Relaxed crystal structures

BaCaCoN2 (P4/nmm), relaxed in r2SCAN:
{"group": "P4/nmm", "origin": 2, "cell": {"a": 3.829, "c": 12.956}, "sites": [["Ba", "2c", 0.25, 0.25, 0.6062], ["Ca", "2c", 0.25, 0.25, 0.913], ["Co", "2c", 0.25, 0.25, 0.2306], ["N", "2c", 0.25, 0.25, 0.0945], ["N", "2c", 0.25, 0.25, 0.3672]]}

Mn7PdN2 (P4/mmm), relaxed in r2SCAN:
{"group": "P4/mmm", "cell": {"a": 4.014, "c": 7.839}, "sites": [["Mn", "1a", 0, 0, 0], ["Mn", "1b", 0, 0, 0.5], ["Mn", "1c", 0.5, 0.5, 0], ["Mn", "4i", 0, 0.5, 0.257], ["Pd", "1d", 0.5, 0.5, 0.5], ["N", "2g", 0, 0, 0.2518]]}
